Relaxed crystal structures

BaInP (Pnma), relaxed in r2SCAN:
{"group": "Pnma", "cell": {"a": 7.707, "b": 5.029, "c": 9.431}, "sites": [["Ba", "4c", 0.1313, 0.25, 0.1598], ["In", "4c", 0.4905, 0.25, 0.9201], ["P", "4c", 0.1586, 0.25, 0.8202]]}

In3AlP4 (P-4m2), relaxed in r2SCAN:
{"group": "P-4m2", "cell": {"a": 4.094, "c": 11.606}, "sites": [["Al", "1a", 0, 0, 0], ["In", "2f", 0.5, 0.5, 0.2403], ["In", "1d", 0, 0, 0.5], ["P", "2g", 0, 0.5, 0.109], ["P", "2g", 0, 0.5, 0.6299]]}
